Relaxed structures from a DFT study of an adlayer of CO on Si/Ti-terminated C54-TiSi2(131) (axes a < b < c)

They can include metastable forms and reference structures, such as a clean host or a free molecule. Learned potentials proposed many of the starting structures, and made any amorphous part.

A slab (C10O10Si48Ti24), relaxed in rev-vdW-DF2 with the first 36 atoms held:
92
Lattice="11.2998 0 0 -0.3276 9.7828 0 0 0 25" pbc="T T F"
Ti 2.534 0.134 6.02
Si -0.004 1.211 6
Si 8.731 2.317 6.04
Ti 6.192 3.394 6.02
Si 3.653 4.472 6
Si 1.088 5.578 6.04
Ti 9.849 6.655 6.02
Si 7.311 7.733 6
Si 4.746 8.839 6.04
Si 6.667 0.95 6.575
Si 4.103 2.057 6.615
Ti 1.564 3.134 6.596
Si 10.325 4.211 6.575
Si 7.76 5.317 6.615
Ti 5.221 6.395 6.596
Si 2.682 7.472 6.575
Si 0.117 8.578 6.615
Ti 8.879 9.656 6.596
Si 4.083 0.167 8.302
Si 1.518 1.274 8.342
Ti 10.279 2.351 8.322
Si 7.74 3.428 8.302
Si 5.175 4.535 8.342
Ti 2.636 5.612 8.322
Si 0.098 6.689 8.302
Si 8.832 7.796 8.342
Ti 6.294 8.873 8.322
Si 8.189 1.013 8.918
Ti 5.651 2.09 8.898
Si 3.112 3.168 8.878
Si 0.547 4.274 8.918
Ti 9.308 5.351 8.898
Si 6.769 6.428 8.878
Si 4.204 7.535 8.918
Ti 1.666 8.612 8.898
Si 10.427 9.69 8.878
Ti 3.059 1.323 10.616
Si 0.518 2.391 10.607
Ti 6.705 4.574 10.636
Si 4.175 5.647 10.605
Ti 10.378 7.825 10.631
Si 7.838 8.904 10.609
Si 5.584 0.238 10.67
Si 9.246 3.49 10.666
Si 1.591 6.752 10.656
Si 3.2 8.664 11.149
Ti 9.721 1.044 11.238
Si 7.184 2.134 11.18
Si 4.61 3.247 11.23
Si 10.847 5.386 11.206
Si 8.277 6.495 11.232
Ti 5.744 7.569 11.238
Si 0.635 9.761 11.238
Ti 2.08 4.325 11.276
Ti 7.146 0.207 12.921
Si 4.592 1.4 12.931
Si 1.954 2.432 12.877
Ti 10.785 3.446 12.931
Si 8.301 4.596 12.923
Si 5.594 5.686 12.902
Ti 3.191 6.795 12.882
Si 0.686 7.79 12.885
Si 9.276 8.958 12.895
Si 0.038 0.943 13.381
Si 8.582 2.23 13.415
Si 7.352 7.452 13.372
Si 4.612 8.827 13.351
Ti 2.481 0.021 13.518
Ti 6.159 3.3 13.529
Si 3.598 4.227 13.538
Ti 9.826 6.553 13.528
Si 1.035 5.411 13.563
C 3.918 6.825 14.813
C 10.893 2.961 14.94
C 7.071 9.6 14.937
C 2.213 4.65 15.014
C 6.494 4.534 15.143
C 10.034 7.891 15.08
C 2.662 1.221 15.183
C 5.693 2.227 15.238
C 1.754 8.636 15.191
C 9.542 5.513 15.304
O 4.337 6.836 15.896
O 10.081 8.535 16.041
O 10.982 2.704 16.067
O 6.62 5.113 16.135
O 7.21 9.408 16.07
O 2.699 1.787 16.188
O 2.227 4.677 16.195
O 1.561 8.108 16.198
O 5.486 1.74 16.263
O 9.399 5.082 16.361

A slab (C10O10Si48Ti24), relaxed in rev-vdW-DF2 with the first 36 atoms held:
92
Lattice="11.2998 0 0 -0.3276 9.7828 0 0 0 25" pbc="T T F"
Ti 2.534 0.134 6.02
Si -0.004 1.211 6
Si 8.731 2.317 6.04
Ti 6.192 3.394 6.02
Si 3.653 4.472 6
Si 1.088 5.578 6.04
Ti 9.849 6.655 6.02
Si 7.311 7.733 6
Si 4.746 8.839 6.04
Si 6.667 0.95 6.575
Si 4.103 2.057 6.615
Ti 1.564 3.134 6.596
Si 10.325 4.211 6.575
Si 7.76 5.317 6.615
Ti 5.221 6.395 6.596
Si 2.682 7.472 6.575
Si 0.117 8.578 6.615
Ti 8.879 9.656 6.596
Si 4.083 0.167 8.302
Si 1.518 1.274 8.342
Ti 10.279 2.351 8.322
Si 7.74 3.428 8.302
Si 5.175 4.535 8.342
Ti 2.636 5.612 8.322
Si 0.098 6.689 8.302
Si 8.832 7.796 8.342
Ti 6.294 8.873 8.322
Si 8.189 1.013 8.918
Ti 5.651 2.09 8.898
Si 3.112 3.168 8.878
Si 0.547 4.274 8.918
Ti 9.308 5.351 8.898
Si 6.769 6.428 8.878
Si 4.204 7.535 8.918
Ti 1.666 8.612 8.898
Si 10.427 9.69 8.878
Ti 3.052 1.315 10.62
Si 0.512 2.388 10.608
Ti 6.722 4.569 10.643
Si 4.181 5.647 10.61
Ti 10.378 7.838 10.614
Si 7.838 8.907 10.603
Si 5.571 0.224 10.659
Si 9.237 3.502 10.678
Si 1.601 6.751 10.665
Si 7.158 2.116 11.168
Si 4.61 3.244 11.231
Ti 2.085 4.308 11.219
Si 10.854 5.4 11.168
Si 8.289 6.505 11.216
Ti 5.738 7.568 11.238
Si 3.185 8.658 11.178
Si 0.625 9.767 11.233
Ti 9.703 1.064 11.307
Ti 7.119 0.176 12.906
Si 4.634 1.346 12.91
Si 1.978 2.457 12.898
Ti 10.834 3.504 12.908
Si 8.321 4.568 12.912
Si 5.61 5.709 12.905
Ti 3.159 6.734 12.926
Si 0.648 7.868 12.914
Si 9.28 8.947 12.889
Si 0.048 0.977 13.393
Si 3.677 4.219 13.383
Si 0.972 5.52 13.399
Si 7.36 7.454 13.361
Si 4.59 8.77 13.395
Ti 2.492 0.047 13.542
Ti 6.151 3.306 13.528
Ti 9.809 6.559 13.528
Si 8.598 2.203 13.552
C 0.123 3.35 14.876
C 3.46 6.401 14.946
C 6.828 9.378 14.884
C 2.844 1.286 15.149
C 6.382 4.618 15.096
C 9.97 7.87 15.103
C 5.851 2.236 15.272
C 9.433 5.466 15.251
C 1.697 8.749 15.254
C 8.941 1.904 15.362
O 0.457 3.275 15.984
O 6.854 9.082 16.012
O 2.97 1.873 16.136
O 6.453 5.246 16.067
O 3.63 6.233 16.078
O 9.976 8.52 16.062
O 5.729 1.78 16.323
O 9.25 4.97 16.276
O 1.479 8.265 16.277
O 9.052 1.734 16.492

A slab (C10O10Si48Ti24), relaxed in rev-vdW-DF2 with the first 36 atoms held:
92
Lattice="11.2998 0 0 -0.3276 9.7828 0 0 0 25" pbc="T T F"
Ti 2.534 0.134 6.02
Si -0.004 1.211 6
Si 8.731 2.317 6.04
Ti 6.192 3.394 6.02
Si 3.653 4.472 6
Si 1.088 5.578 6.04
Ti 9.849 6.655 6.02
Si 7.311 7.733 6
Si 4.746 8.839 6.04
Si 6.667 0.95 6.575
Si 4.103 2.057 6.615
Ti 1.564 3.134 6.596
Si 10.325 4.211 6.575
Si 7.76 5.317 6.615
Ti 5.221 6.395 6.596
Si 2.682 7.472 6.575
Si 0.117 8.578 6.615
Ti 8.879 9.656 6.596
Si 4.083 0.167 8.302
Si 1.518 1.274 8.342
Ti 10.279 2.351 8.322
Si 7.74 3.428 8.302
Si 5.175 4.535 8.342
Ti 2.636 5.612 8.322
Si 0.098 6.689 8.302
Si 8.832 7.796 8.342
Ti 6.294 8.873 8.322
Si 8.189 1.013 8.918
Ti 5.651 2.09 8.898
Si 3.112 3.168 8.878
Si 0.547 4.274 8.918
Ti 9.308 5.351 8.898
Si 6.769 6.428 8.878
Si 4.204 7.535 8.918
Ti 1.666 8.612 8.898
Si 10.427 9.69 8.878
Ti 3.059 1.323 10.616
Si 0.519 2.39 10.607
Ti 6.705 4.574 10.636
Si 4.175 5.647 10.604
Ti 10.378 7.825 10.63
Si 7.838 8.904 10.609
Si 5.584 0.238 10.67
Si 9.246 3.49 10.665
Si 1.591 6.752 10.656
Si 3.2 8.664 11.15
Ti 9.721 1.043 11.239
Si 7.183 2.134 11.181
Si 4.61 3.247 11.231
Si 10.847 5.386 11.206
Si 8.277 6.494 11.23
Ti 5.745 7.569 11.237
Si 0.636 9.76 11.236
Ti 2.08 4.324 11.277
Ti 7.145 0.206 12.921
Si 4.595 1.399 12.932
Si 1.954 2.432 12.878
Ti 10.785 3.444 12.931
Si 8.3 4.596 12.922
Si 5.591 5.687 12.9
Ti 3.189 6.794 12.883
Si 0.685 7.789 12.885
Si 9.277 8.957 12.895
Si 0.039 0.94 13.38
Si 8.581 2.23 13.415
Si 7.352 7.451 13.37
Si 4.612 8.824 13.351
Ti 2.481 0.02 13.517
Ti 6.159 3.302 13.53
Si 3.597 4.226 13.54
Ti 9.825 6.551 13.528
Si 1.034 5.41 13.563
C 3.901 6.822 14.82
C 10.894 2.943 14.935
C 7.066 9.596 14.937
C 2.206 4.641 15.014
C 6.494 4.548 15.135
C 10.022 7.886 15.085
C 2.683 1.218 15.181
C 5.71 2.236 15.248
C 1.74 8.643 15.192
C 9.549 5.5 15.298
O 4.31 6.832 15.906
O 10.063 8.53 16.046
O 10.985 2.679 16.061
O 6.621 5.134 16.123
O 7.201 9.402 16.07
O 2.731 1.782 16.187
O 2.214 4.661 16.196
O 1.543 8.118 16.199
O 5.514 1.756 16.277
O 9.405 5.063 16.353

A slab (C10O10Si48Ti24), relaxed in rev-vdW-DF2 with the first 36 atoms held:
92
Lattice="11.2998 0 0 -0.3276 9.7828 0 0 0 25" pbc="T T F"
Ti 2.534 0.134 6.02
Si -0.004 1.211 6
Si 8.731 2.317 6.04
Ti 6.192 3.394 6.02
Si 3.653 4.472 6
Si 1.088 5.578 6.04
Ti 9.849 6.655 6.02
Si 7.311 7.733 6
Si 4.746 8.839 6.04
Si 6.667 0.95 6.575
Si 4.103 2.057 6.615
Ti 1.564 3.134 6.596
Si 10.325 4.211 6.575
Si 7.76 5.317 6.615
Ti 5.221 6.395 6.596
Si 2.682 7.472 6.575
Si 0.117 8.578 6.615
Ti 8.879 9.656 6.596
Si 4.083 0.167 8.302
Si 1.518 1.274 8.342
Ti 10.279 2.351 8.322
Si 7.74 3.428 8.302
Si 5.175 4.535 8.342
Ti 2.636 5.612 8.322
Si 0.098 6.689 8.302
Si 8.832 7.796 8.342
Ti 6.294 8.873 8.322
Si 8.189 1.013 8.918
Ti 5.651 2.09 8.898
Si 3.112 3.168 8.878
Si 0.547 4.274 8.918
Ti 9.308 5.351 8.898
Si 6.769 6.428 8.878
Si 4.204 7.535 8.918
Ti 1.666 8.612 8.898
Si 10.427 9.69 8.878
Ti 3.047 1.313 10.636
Si 0.518 2.387 10.605
Ti 6.72 4.564 10.63
Si 4.18 5.643 10.608
Ti 10.374 7.845 10.615
Si 7.833 8.912 10.606
Si 5.588 0.229 10.666
Si 9.233 3.491 10.655
Si 1.598 6.76 10.67
Si 10.843 5.402 11.149
Si 7.189 2.126 11.207
Si 4.619 3.234 11.232
Ti 2.087 4.308 11.239
Si 8.278 6.499 11.236
Ti 5.736 7.565 11.238
Si 3.198 8.656 11.18
Si 0.625 9.768 11.23
Ti 9.723 1.064 11.276
Ti 7.127 0.184 12.931
Si 4.644 1.336 12.924
Si 1.936 2.425 12.903
Ti 10.833 3.533 12.882
Si 8.328 4.529 12.884
Si 5.616 5.697 12.892
Ti 3.159 6.729 12.921
Si 0.606 7.92 12.93
Si 9.27 8.954 12.876
Si 3.695 4.19 13.374
Si 0.953 5.566 13.352
Si 7.354 7.465 13.378
Si 4.595 8.751 13.412
Ti 2.501 0.039 13.53
Si 11.239 0.966 13.539
Ti 6.169 3.294 13.528
Ti 9.794 6.541 13.518
Si 8.677 2.15 13.562
C 0.269 3.554 14.81
C 3.396 6.342 14.94
C 6.894 9.472 14.938
C 9.852 1.386 15.014
C 2.861 1.267 15.144
C 6.371 4.645 15.071
C 9.398 5.364 15.186
C 9.955 7.737 15.189
C 1.685 8.756 15.236
C 5.915 2.264 15.315
O 0.694 3.559 15.89
O 6.416 5.295 16.028
O 3 1.842 16.136
O 3.525 6.152 16.074
O 6.974 9.21 16.065
O 9.863 1.411 16.196
O 9.203 4.83 16.19
O 9.98 8.301 16.195
O 1.468 8.271 16.26
O 5.787 1.842 16.377

A slab (C12O12Si48Ti24), relaxed in rev-vdW-DF2 with the first 36 atoms held:
96
Lattice="11.2998 0 0 -0.3276 9.7828 0 0 0 25" pbc="T T F"
Ti 2.534 0.134 6.02
Si -0.004 1.211 6
Si 8.731 2.317 6.04
Ti 6.192 3.394 6.02
Si 3.653 4.472 6
Si 1.088 5.578 6.04
Ti 9.849 6.655 6.02
Si 7.311 7.733 6
Si 4.746 8.839 6.04
Si 6.667 0.95 6.575
Si 4.103 2.057 6.615
Ti 1.564 3.134 6.596
Si 10.325 4.211 6.575
Si 7.76 5.317 6.615
Ti 5.221 6.395 6.596
Si 2.682 7.472 6.575
Si 0.117 8.578 6.615
Ti 8.879 9.656 6.596
Si 4.083 0.167 8.302
Si 1.518 1.274 8.342
Ti 10.279 2.351 8.322
Si 7.74 3.428 8.302
Si 5.175 4.535 8.342
Ti 2.636 5.612 8.322
Si 0.098 6.689 8.302
Si 8.832 7.796 8.342
Ti 6.294 8.873 8.322
Si 8.189 1.013 8.918
Ti 5.651 2.09 8.898
Si 3.112 3.168 8.878
Si 0.547 4.274 8.918
Ti 9.308 5.351 8.898
Si 6.769 6.428 8.878
Si 4.204 7.535 8.918
Ti 1.666 8.612 8.898
Si 10.427 9.69 8.878
Ti 3.046 1.322 10.648
Si 0.516 2.397 10.597
Si 4.192 5.64 10.606
Ti 10.384 7.841 10.63
Si 7.848 8.914 10.607
Si 5.581 0.246 10.679
Si 9.226 3.496 10.664
Ti 6.723 4.587 10.67
Si 1.579 6.754 10.674
Si 10.861 5.364 11.116
Si 3.175 8.633 11.098
Si 0.939 0.003 11.239
Si 7.195 2.131 11.204
Si 4.645 3.211 11.152
Ti 2.115 4.295 11.241
Si 8.29 6.51 11.248
Ti 5.746 7.571 11.187
Ti 9.724 1.062 11.269
Ti 7.113 0.192 12.93
Si 4.599 1.453 12.941
Si 1.946 2.427 12.928
Ti 10.824 3.517 12.887
Si 8.35 4.554 12.906
Si 5.615 5.761 12.925
Ti 3.131 6.79 12.902
Si 0.628 7.878 12.903
Si 9.304 8.951 12.904
Si 4.568 8.814 13.216
Si 0.996 5.497 13.297
Si 3.671 4.22 13.417
Si 7.305 7.503 13.369
Ti 2.487 0.05 13.518
Si 11.231 1.018 13.509
Si 8.681 2.165 13.529
Ti 6.197 3.334 13.516
Ti 9.803 6.537 13.795
C 0.088 3.404 14.859
C 6.39 9.41 14.882
C 9.749 1.241 14.982
C 6.141 4.73 15.021
C 3.315 7.021 14.957
C 3.373 0.848 15.197
C 3.204 4.141 15.223
C 9.148 5.181 15.211
C 0.989 9.402 15.154
C -0.101 6.448 15.31
C 6.46 2.435 15.372
C 9.111 7.675 15.373
O 0.389 3.316 15.977
O 6.069 5.389 15.979
O 6.133 9.107 15.976
O 8.872 4.563 16.149
O 3.434 7.156 16.098
O 3.779 1.205 16.218
O 9.714 1.175 16.158
O 0.475 9.215 16.178
O 0.54 6.369 16.27
O 3.141 4.11 16.37
O 8.799 8.181 16.359
O 6.609 2.133 16.473

A slab (C12O12Si48Ti24), relaxed in rev-vdW-DF2 with the first 36 atoms held:
96
Lattice="11.2998 0 0 -0.3276 9.7828 0 0 0 25" pbc="T T F"
Ti 2.534 0.134 6.02
Si -0.004 1.211 6
Si 8.731 2.317 6.04
Ti 6.192 3.394 6.02
Si 3.653 4.472 6
Si 1.088 5.578 6.04
Ti 9.849 6.655 6.02
Si 7.311 7.733 6
Si 4.746 8.839 6.04
Si 6.667 0.95 6.575
Si 4.103 2.057 6.615
Ti 1.564 3.134 6.596
Si 10.325 4.211 6.575
Si 7.76 5.317 6.615
Ti 5.221 6.395 6.596
Si 2.682 7.472 6.575
Si 0.117 8.578 6.615
Ti 8.879 9.656 6.596
Si 4.083 0.167 8.302
Si 1.518 1.274 8.342
Ti 10.279 2.351 8.322
Si 7.74 3.428 8.302
Si 5.175 4.535 8.342
Ti 2.636 5.612 8.322
Si 0.098 6.689 8.302
Si 8.832 7.796 8.342
Ti 6.294 8.873 8.322
Si 8.189 1.013 8.918
Ti 5.651 2.09 8.898
Si 3.112 3.168 8.878
Si 0.547 4.274 8.918
Ti 9.308 5.351 8.898
Si 6.769 6.428 8.878
Si 4.204 7.535 8.918
Ti 1.666 8.612 8.898
Si 10.427 9.69 8.878
Ti 3.046 1.322 10.648
Si 0.516 2.397 10.597
Si 4.191 5.64 10.605
Ti 10.383 7.841 10.63
Si 7.847 8.914 10.608
Si 5.58 0.246 10.679
Si 9.226 3.496 10.664
Ti 6.723 4.586 10.67
Si 1.579 6.754 10.674
Si 10.861 5.364 11.117
Si 3.174 8.633 11.098
Si 0.939 0.003 11.239
Si 7.195 2.131 11.203
Si 4.644 3.211 11.152
Ti 2.115 4.295 11.241
Si 8.289 6.51 11.247
Ti 5.746 7.571 11.188
Ti 9.724 1.063 11.268
Ti 7.112 0.193 12.93
Si 4.598 1.454 12.941
Si 1.945 2.426 12.928
Ti 10.823 3.517 12.887
Si 8.35 4.554 12.907
Si 5.614 5.76 12.923
Ti 3.13 6.79 12.901
Si 0.628 7.878 12.903
Si 9.304 8.951 12.903
Si 4.567 8.814 13.217
Si 0.996 5.497 13.299
Si 3.67 4.221 13.416
Si 7.305 7.504 13.368
Ti 2.486 0.049 13.518
Si 11.23 1.018 13.509
Si 8.68 2.165 13.528
Ti 6.196 3.334 13.516
Ti 9.803 6.537 13.795
C 0.088 3.405 14.859
C 6.39 9.413 14.883
C 9.749 1.244 14.98
C 6.141 4.732 15.019
C 3.315 7.016 14.957
C 3.374 0.841 15.199
C 3.204 4.136 15.222
C 9.147 5.182 15.211
C 0.987 9.403 15.152
C -0.102 6.447 15.311
C 6.455 2.438 15.374
C 9.111 7.678 15.371
O 0.389 3.317 15.977
O 6.069 5.392 15.976
O 6.134 9.111 15.977
O 8.869 4.564 16.149
O 3.434 7.149 16.098
O 3.781 1.194 16.221
O 9.714 1.178 16.157
O 0.472 9.215 16.176
O 0.54 6.369 16.27
O 3.145 4.096 16.369
O 8.8 8.185 16.357
O 6.604 2.138 16.476

A slab (C12O12Si48Ti24), relaxed in rev-vdW-DF2 with the first 36 atoms held:
96
Lattice="11.2998 0 0 -0.3276 9.7828 0 0 0 25" pbc="T T F"
Ti 2.534 0.134 6.02
Si -0.004 1.211 6
Si 8.731 2.317 6.04
Ti 6.192 3.394 6.02
Si 3.653 4.472 6
Si 1.088 5.578 6.04
Ti 9.849 6.655 6.02
Si 7.311 7.733 6
Si 4.746 8.839 6.04
Si 6.667 0.95 6.575
Si 4.103 2.057 6.615
Ti 1.564 3.134 6.596
Si 10.325 4.211 6.575
Si 7.76 5.317 6.615
Ti 5.221 6.395 6.596
Si 2.682 7.472 6.575
Si 0.117 8.578 6.615
Ti 8.879 9.656 6.596
Si 4.083 0.167 8.302
Si 1.518 1.274 8.342
Ti 10.279 2.351 8.322
Si 7.74 3.428 8.302
Si 5.175 4.535 8.342
Ti 2.636 5.612 8.322
Si 0.098 6.689 8.302
Si 8.832 7.796 8.342
Ti 6.294 8.873 8.322
Si 8.189 1.013 8.918
Ti 5.651 2.09 8.898
Si 3.112 3.168 8.878
Si 0.547 4.274 8.918
Ti 9.308 5.351 8.898
Si 6.769 6.428 8.878
Si 4.204 7.535 8.918
Ti 1.666 8.612 8.898
Si 10.427 9.69 8.878
Ti 3.046 1.322 10.648
Si 0.515 2.397 10.597
Si 4.192 5.64 10.606
Ti 10.383 7.842 10.631
Si 7.848 8.914 10.607
Si 5.58 0.246 10.678
Si 9.226 3.497 10.665
Ti 6.723 4.587 10.67
Si 1.578 6.754 10.674
Si 10.861 5.365 11.117
Si 3.174 8.633 11.098
Si 0.939 0.003 11.24
Si 7.195 2.131 11.204
Si 4.644 3.211 11.152
Ti 2.115 4.296 11.241
Si 8.289 6.51 11.248
Ti 5.746 7.572 11.187
Ti 9.724 1.062 11.268
Ti 7.111 0.192 12.929
Si 4.598 1.454 12.94
Si 1.942 2.429 12.929
Ti 10.821 3.517 12.888
Si 8.347 4.554 12.907
Si 5.615 5.762 12.926
Ti 3.13 6.79 12.901
Si 0.628 7.877 12.904
Si 9.302 8.951 12.903
Si 4.566 8.814 13.215
Si 0.996 5.495 13.3
Si 3.668 4.219 13.418
Si 7.303 7.503 13.37
Ti 2.486 0.051 13.518
Si 11.23 1.018 13.509
Si 8.679 2.166 13.527
Ti 6.194 3.333 13.518
Ti 9.8 6.538 13.795
C 0.063 3.405 14.867
C 6.383 9.407 14.879
C 9.743 1.234 14.98
C 6.11 4.721 15.029
C 3.312 7.028 14.956
C 3.37 0.867 15.19
C 3.16 4.153 15.215
C 9.13 5.191 15.211
C 0.994 9.402 15.157
C -0.107 6.446 15.313
C 6.48 2.431 15.37
C 9.11 7.68 15.371
O 0.349 3.317 15.989
O 6.027 5.378 15.987
O 6.124 9.104 15.973
O 3.428 7.167 16.097
O 3.777 1.234 16.207
O 9.706 1.164 16.156
O 8.846 4.578 16.15
O 0.481 9.214 16.181
O 0.532 6.368 16.273
O 3.082 4.131 16.362
O 8.797 8.184 16.357
O 6.639 2.128 16.469

A slab (C12O12Si48Ti24), relaxed in rev-vdW-DF2 with the first 36 atoms held:
96
Lattice="11.2998 0 0 -0.3276 9.7828 0 0 0 25" pbc="T T F"
Ti 2.534 0.134 6.02
Si -0.004 1.211 6
Si 8.731 2.317 6.04
Ti 6.192 3.394 6.02
Si 3.653 4.472 6
Si 1.088 5.578 6.04
Ti 9.849 6.655 6.02
Si 7.311 7.733 6
Si 4.746 8.839 6.04
Si 6.667 0.95 6.575
Si 4.103 2.057 6.615
Ti 1.564 3.134 6.596
Si 10.325 4.211 6.575
Si 7.76 5.317 6.615
Ti 5.221 6.395 6.596
Si 2.682 7.472 6.575
Si 0.117 8.578 6.615
Ti 8.879 9.656 6.596
Si 4.083 0.167 8.302
Si 1.518 1.274 8.342
Ti 10.279 2.351 8.322
Si 7.74 3.428 8.302
Si 5.175 4.535 8.342
Ti 2.636 5.612 8.322
Si 0.098 6.689 8.302
Si 8.832 7.796 8.342
Ti 6.294 8.873 8.322
Si 8.189 1.013 8.918
Ti 5.651 2.09 8.898
Si 3.112 3.168 8.878
Si 0.547 4.274 8.918
Ti 9.308 5.351 8.898
Si 6.769 6.428 8.878
Si 4.204 7.535 8.918
Ti 1.666 8.612 8.898
Si 10.427 9.69 8.878
Si 0.519 2.399 10.601
Ti 6.731 4.574 10.63
Ti 10.382 7.862 10.648
Si 7.844 8.923 10.607
Si 5.58 0.25 10.674
Ti 3.054 1.326 10.676
Si 9.218 3.488 10.662
Si 4.189 5.648 10.657
Si 1.565 6.765 10.671
Si 10.796 5.394 11.101
Si 3.226 8.607 11.109
Ti 9.732 1.055 11.248
Si 7.196 2.119 11.179
Si 4.639 3.235 11.165
Ti 2.095 4.321 11.223
Si 8.266 6.521 11.214
Ti 5.74 7.565 11.172
Si 0.625 9.782 11.225
Ti 7.103 0.238 12.927
Si 4.641 1.388 12.913
Si 1.967 2.512 12.933
Ti 10.792 3.563 12.875
Si 8.345 4.569 12.866
Si 5.753 5.705 12.941
Si 9.307 8.989 12.944
Si 0.584 7.99 12.972
Ti 3.199 6.706 13.08
Si 0.901 5.595 13.21
Si 3.781 4.22 13.336
Si 7.32 7.586 13.306
Si 4.607 8.807 13.27
Si 11.211 1.067 13.476
Si 8.703 2.123 13.499
Ti 6.215 3.277 13.531
Ti 9.798 6.572 13.505
Ti 2.465 0.14 13.782
C 4.433 7.005 14.682
C 2.587 5.668 14.753
C 9.8 1.198 14.95
C 10.9 3.691 14.943
C 7.056 0.116 14.998
C 2.251 1.675 15.125
C 8.424 6.503 15.066
C 7.377 3.642 15.203
C 5.213 2.752 15.251
C 10.764 6.631 15.332
C 0.92 9.318 15.312
C 3.336 9.558 15.415
O 5.006 6.994 15.704
O 2.397 5.245 15.838
O 7.064 0.036 16.148
O 9.76 1.074 16.123
O 2.072 2.35 16.051
O 10.947 3.753 16.092
O 7.877 6.492 16.095
O 7.932 3.736 16.212
O 4.811 2.521 16.309
O 0.347 9.153 16.301
O -0.12 6.555 16.401
O 3.862 9.436 16.433

A slab (C13O13Si48Ti24), relaxed in rev-vdW-DF2 with the first 36 atoms held:
98
Lattice="11.2998 0 0 -0.3276 9.7828 0 0 0 25" pbc="T T F"
Ti 2.534 0.134 6.02
Si -0.004 1.211 6
Si 8.731 2.317 6.04
Ti 6.192 3.394 6.02
Si 3.653 4.472 6
Si 1.088 5.578 6.04
Ti 9.849 6.655 6.02
Si 7.311 7.733 6
Si 4.746 8.839 6.04
Si 6.667 0.95 6.575
Si 4.103 2.057 6.615
Ti 1.564 3.134 6.596
Si 10.325 4.211 6.575
Si 7.76 5.317 6.615
Ti 5.221 6.395 6.596
Si 2.682 7.472 6.575
Si 0.117 8.578 6.615
Ti 8.879 9.656 6.596
Si 4.083 0.167 8.302
Si 1.518 1.274 8.342
Ti 10.279 2.351 8.322
Si 7.74 3.428 8.302
Si 5.175 4.535 8.342
Ti 2.636 5.612 8.322
Si 0.098 6.689 8.302
Si 8.832 7.796 8.342
Ti 6.294 8.873 8.322
Si 8.189 1.013 8.918
Ti 5.651 2.09 8.898
Si 3.112 3.168 8.878
Si 0.547 4.274 8.918
Ti 9.308 5.351 8.898
Si 6.769 6.428 8.878
Si 4.204 7.535 8.918
Ti 1.666 8.612 8.898
Si 10.427 9.69 8.878
Ti 3.051 1.321 10.637
Si 0.507 2.38 10.603
Ti 6.738 4.58 10.645
Si 4.186 5.654 10.624
Ti 10.383 7.837 10.648
Si 7.846 8.927 10.601
Si 5.574 0.244 10.656
Si 9.212 3.494 10.688
Si 1.576 6.771 10.673
Si 10.855 5.336 11.074
Si 7.17 2.122 11.167
Si 4.635 3.241 11.162
Ti 2.088 4.318 11.205
Si 8.265 6.534 11.238
Ti 5.744 7.585 11.179
Si 3.2 8.636 11.157
Si 0.641 9.753 11.162
Ti 9.715 1.063 11.364
Ti 7.123 0.198 12.91
Si 4.623 1.388 12.904
Si 1.968 2.487 12.895
Ti 10.808 3.503 12.906
Si 8.326 4.584 12.909
Si 5.652 5.729 12.883
Si 0.58 7.962 12.943
Si 9.284 8.921 12.929
Ti 3.155 6.703 13.067
Si 3.733 4.195 13.308
Si 0.89 5.556 13.262
Si 4.609 8.815 13.289
Si 0.035 0.988 13.42
Si 7.253 7.508 13.383
Ti 2.515 0.078 13.486
Ti 6.128 3.322 13.511
Si 8.576 2.25 13.584
Ti 9.775 6.562 13.811
C 2.734 5.56 14.733
C 4.191 7.323 14.766
C -0.04 3.492 14.915
C 6.578 9.596 14.92
C 2.708 1.419 15.023
C 6.189 4.601 15.116
C 11.057 0.652 15.227
C 5.635 2.358 15.263
C 9.088 5.281 15.253
C 9.088 7.737 15.34
C 2.017 8.917 15.31
C 8.617 2.037 15.427
C 11.077 6.513 15.398
O 2.649 5.114 15.825
O 4.582 7.412 15.869
O 2.718 2.041 16.003
O 0.196 3.479 16.048
O 6.142 5.188 16.11
O 6.421 9.411 16.053
O 8.821 4.731 16.235
O 5.408 1.978 16.326
O 8.811 8.252 16.337
O 11.116 0.438 16.359
O 0.314 6.456 16.416
O 1.937 8.601 16.415
O 8.531 1.884 16.565
